Relaxed surfaces of Zr2HfN4 (Pnma)

Miller indices refer to the conventional cell with roughly a = 9.2 Å, b = 3.2 Å, c = 11.3 Å. A slab's termination, or an adsorbate's site, needn't be the most stable one. Unless it was free, the lattice is the bulk crystal's, which may come from another functional.

A (001) slab (4 Hf, 16 N and 8 Zr atoms), relaxed in r2SCAN with the first 12 atoms held:
28
Lattice="3.1757 0 0 0 9.1508 0 0 0 25.3533" pbc="T T F"
N 2.382 5.247 10.854
Hf 2.382 0.617 11.132
Zr 0.794 3.673 11.057
Zr 0.794 6.819 11.567
N 2.382 2.483 12.115
N 0.794 9.061 12.223
N 0.794 4.486 13.13
N 2.382 7.058 13.238
Zr 0.794 2.243 13.786
Hf 2.382 5.192 14.221
Zr 0.794 8.248 14.296
N 2.382 0.672 14.499
N 2.382 0.475 7.615
N 0.794 6.632 7.844
Zr 2.382 2.313 8.423
Hf 0.794 8.57 8.473
N 0.794 3.85 8.58
Zr 2.382 5.647 8.652
N 0.794 1.512 9.803
N 2.382 7.809 10.052
N 2.382 3.234 15.301
N 0.794 6.087 15.55
Zr 2.382 1.072 16.701
N 0.794 8.425 16.773
Hf 0.794 3.995 16.88
Zr 2.382 6.889 16.93
N 0.794 2.057 17.509
N 2.382 5.05 17.738

A (100) slab (8 Hf, 32 N and 16 Zr atoms), relaxed in r2SCAN:
56
Lattice="3.1757 0 0 0 11.2601 0 0 0 33.3906" pbc="T T F"
N 2.382 2.327 7.675
Zr 0.794 3.825 7.787
N 2.382 5.319 8.265
Zr 0.794 1.186 8.893
N 0.794 10.43 8.929
Hf 0.794 6.771 9.124
N 2.382 7.89 9.644
N 0.794 3.314 9.798
Zr 2.382 9.957 10.142
N 2.382 0.999 10.47
Hf 2.382 4.376 10.568
N 0.794 5.918 11.013
N 0.794 9.006 11.728
Zr 0.794 1.647 12.044
Zr 2.382 7.456 12.047
N 2.382 3.397 12.357
N 2.382 0.345 13.051
Zr 0.794 4.37 13.638
N 0.794 6.582 13.611
Hf 0.794 10.016 13.594
N 2.382 8.883 14.244
N 0.794 2.402 14.489
Hf 2.382 1.256 15.09
N 2.382 4.674 15.133
Zr 2.382 6.882 15.153
N 0.794 10.964 15.717
N 0.794 7.879 16.375
Zr 2.382 9.568 16.647
Zr 0.794 3.938 16.743
N 2.382 2.249 17.016
N 2.382 5.334 17.674
Zr 0.794 1.252 18.237
Hf 0.794 6.886 18.3
N 0.794 10.304 18.258
N 2.382 8.032 18.902
N 0.794 3.253 19.147
N 2.382 0.952 19.78
Hf 2.382 4.386 19.796
Zr 2.382 10 19.753
N 0.794 5.975 20.339
N 0.794 9.027 21.034
Zr 0.794 1.826 21.344
Zr 2.382 7.277 21.346
N 2.382 3.376 21.662
N 2.382 0.288 22.378
Hf 0.794 10.006 22.823
N 0.794 6.629 22.921
Zr 0.794 4.327 23.249
N 2.382 8.944 23.593
N 0.794 2.26 23.747
Hf 2.382 1.141 24.266
N 2.382 4.8 24.462
Zr 2.382 6.816 24.498
N 0.794 10.949 25.125
Zr 2.382 9.455 25.603
N 0.794 7.957 25.715

A (001) slab (8 Hf, 32 N and 16 Zr atoms), relaxed in r2SCAN with the first 32 atoms held:
56
Lattice="3.1757 0 0 0 9.1508 0 0 0 36.6133" pbc="T T F"
N 2.382 2.483 12.115
N 0.794 9.061 12.223
N 0.794 4.486 13.13
N 2.382 7.058 13.238
Zr 0.794 2.243 13.786
Hf 2.382 5.192 14.221
Zr 0.794 8.248 14.296
N 2.382 0.672 14.499
N 2.382 3.171 15.281
N 0.794 5.98 15.703
N 0.794 8.479 16.484
Zr 2.382 0.903 16.687
Hf 0.794 3.959 16.762
Zr 2.382 6.908 17.197
N 0.794 2.092 17.745
N 2.382 4.665 17.853
N 2.382 0.09 18.76
N 0.794 6.668 18.868
Zr 2.382 2.332 19.416
Zr 2.382 5.478 19.926
Hf 0.794 8.534 19.851
N 0.794 3.904 20.129
N 0.794 1.404 20.911
N 2.382 7.747 21.333
N 2.382 5.247 22.114
Zr 0.794 3.673 22.317
Hf 2.382 0.617 22.392
Zr 0.794 6.819 22.827
N 2.382 2.483 23.375
N 0.794 9.061 23.483
N 0.794 4.486 24.39
N 2.382 7.058 24.498
N 2.382 0.459 7.601
N 0.794 6.627 7.843
Zr 2.382 2.297 8.42
N 0.794 3.83 8.496
Hf 0.794 8.57 8.455
Zr 2.382 5.59 8.589
N 0.794 1.513 9.8
N 2.382 7.839 10.064
N 2.382 5.242 10.767
Hf 2.382 0.596 11.143
Zr 0.794 3.688 11.084
Zr 0.794 6.879 11.497
Zr 0.794 2.304 25.116
Hf 2.382 5.171 25.47
Zr 0.794 8.264 25.529
N 2.382 0.666 25.846
N 2.382 3.263 26.549
N 0.794 6.088 26.813
Zr 2.382 1.015 28.024
N 0.794 8.406 28.117
Hf 0.794 3.994 28.159
Zr 2.382 6.872 28.194
N 0.794 2.052 28.77
N 2.382 5.034 29.012
